Relaxed crystal structures

CsPO2S (P-1), relaxed in r2SCAN0:
{"group": "P-1", "cell": {"a": 7.726, "b": 8.011, "c": 8.638, "alpha": 83.55, "beta": 65.55, "gamma": 75.18}, "sites": [["Cs", "2i", 0.1425, 0.1675, 0.1349], ["Cs", "2i", 0.3402, 0.6412, 0.3364], ["P", "2i", 0.2167, 0.1964, 0.5825], ["P", "2i", 0.4256, 0.9103, 0.7304], ["O", "2i", 0.086, 0.1889, 0.5003], ["O", "2i", 0.2496, 0.0125, 0.6774], ["O", "2i", 0.4346, 0.1952, 0.443], ["O", "2i", 0.4793, 0.9674, 0.2379], ["S", "2i", 0.146, 0.3876, 0.7355], ["S", "2i", 0.3241, 0.7444, 0.908]]}

CsPF6 (Pa-3), relaxed in r2SCAN0:
{"group": "Pa-3", "cell": {"a": 8.104}, "sites": [["Cs", "4b", 0.5, 0.5, 0.5], ["P", "4a", 0, 0, 0], ["F", "24d", 0.13, 0.1335, -0.066]]}

CsPF6 (R-3), relaxed in r2SCAN0:
{"group": "R-3", "cell": {"a": 7.53, "c": 7.79}, "sites": [["Cs", "3b", 0, 0, 0.5], ["P", "3a", 0, 0, 0], ["F", "18f", 0.1424, 0.1931, 0.1191]]}

CsPO2F2 (Pnma), relaxed in r2SCAN0:
{"group": "Pnma", "cell": {"a": 8.29, "b": 6.856, "c": 8.014}, "sites": [["Cs", "4c", 0.1326, 0.25, 0.1427], ["P", "4c", 0.119, 0.25, 0.6816], ["O", "8d", 0.1183, 0.0628, 0.7698], ["F", "4c", 0.981, 0.25, 0.5495], ["F", "4c", 0.2622, 0.25, 0.5549]]}

Cs7Rb(PF6)8 (R-3), relaxed in r2SCAN0:
{"group": "R-3", "cell": {"a": 11.422, "c": 27.854}, "sites": [["Rb", "3a", 0, 0, 0], ["Cs", "3b", 0, 0, 0.5], ["Cs", "9e", 0.5, 0, 0], ["Cs", "9d", 0.5, 0, 0.5], ["P", "6c", 0, 0, 0.2502], ["P", "18f", 0.6722, 0.8356, 0.0819], ["F", "18f", 0.9354, 0.8677, 0.2833], ["F", "18f", 0.0646, 0.1323, 0.217], ["F", "18f", 0.8273, 0.885, 0.0936], ["F", "18f", 0.5168, 0.7857, 0.0702], ["F", "18f", 0.6342, 0.6818, 0.0906], ["F", "18f", 0.7095, 0.9891, 0.0734], ["F", "18f", 0.6991, 0.8225, 0.0263], ["F", "18f", 0.6454, 0.8486, 0.1376]]}

CsPF6 (R-3m), relaxed in r2SCAN0:
{"group": "R-3m", "cell": {"a": 5.607, "c": 14.789}, "sites": [["Cs", "3a", 0, 0, 0], ["P", "3b", 0, 0, 0.5], ["F", "18h", 0.1347, 0.8653, 0.4376]]}

CsPF6 (P63/mmc), relaxed in r2SCAN0:
{"group": "P6_3/mmc", "cell": {"a": 5.576, "c": 9.963}, "sites": [["Cs", "2c", "1/3", "2/3", 0.25], ["P", "2a", 0, 0, 0], ["F", "12k", 0.1355, 0.271, 0.5927]]}
